Relaxed point defects in Al2Zn3S6 (C2)

Each is one defect in a periodic cell, named by the atoms that it adds and removes. Nearby atoms may have rearranged, and its site needn't be the most stable one. Unless it was free, the lattice is the bulk crystal's, which may come from another functional.

One Zn vacancy (Al12S36Zn17, net moment 2 μB), relaxed in r2SCAN:
65
Lattice="8.0735 7.8337 -0.0068 8.0735 -7.8337 -0.0068 21.5382 0 -10.6718" pbc="T T T"
Zn 34.992 -2.545 -10.667
Al 32.329 0.015 -10.658
Zn 27.008 -5.262 -10.635
S 25.621 -1.263 -9.39
S 30.948 -1.254 -9.397
S 25.57 -6.564 -9.303
S 22.909 -3.942 -9.281
S 28.334 -3.911 -9.331
S 20.175 -1.226 -9.348
S 22.853 1.231 -9.303
S 28.231 1.259 -9.33
S 25.578 3.87 -9.293
Al 21.5 2.553 -8.055
Al 24.247 -5.288 -8.007
Zn 21.531 -2.48 -8.003
Zn 26.993 -2.549 -8.043
Al 26.905 2.528 -8.009
Zn 24.236 5.335 -8.007
S 22.92 -6.621 -6.749
S 20.175 -3.968 -6.73
S 25.553 -3.941 -6.727
S 17.522 -1.234 -6.665
S 22.895 -1.227 -6.662
S 28.284 -1.23 -6.677
S 20.231 1.25 -6.696
S 25.602 1.226 -6.712
S 22.864 3.861 -6.732
Zn 13.469 -2.551 -5.35
Zn 18.843 -2.561 -5.343
Zn 24.216 -2.551 -5.336
Al 16.161 -0.051 -5.338
Al 21.524 -0.051 -5.347
Zn 13.469 2.508 -5.341
Zn 18.843 2.531 -5.343
Zn 24.216 2.508 -5.344
Al 18.843 7.767 -5.343
S 17.51 -3.968 -3.955
S 12.132 -3.941 -3.959
S 9.401 -1.23 -4.008
S 14.79 -1.227 -4.023
S 20.163 -1.234 -4.02
S 12.083 1.226 -3.974
S 17.454 1.25 -3.99
S 14.821 3.861 -3.953
S 14.765 -6.621 -3.936
Al 13.438 -5.288 -2.678
Zn 16.154 -2.48 -2.682
Al 10.78 2.528 -2.676
Zn 13.449 5.335 -2.679
Zn 10.692 -2.549 -2.642
Al 16.185 2.553 -2.63
S 12.115 -6.564 -1.382
S 9.351 -3.911 -1.355
S 14.776 -3.942 -1.405
S 14.832 1.231 -1.383
S 9.454 1.259 -1.356
S 12.107 3.87 -1.392
S 6.737 -1.254 -1.288
S 12.065 -1.263 -1.295
S 17.51 -1.226 -1.338
Zn 10.677 -5.262 -0.05
Zn 2.694 -2.545 -0.018
Al 5.356 0.015 -0.027
Zn 8.073 2.569 -0.007
Al 8.073 7.797 -0.007
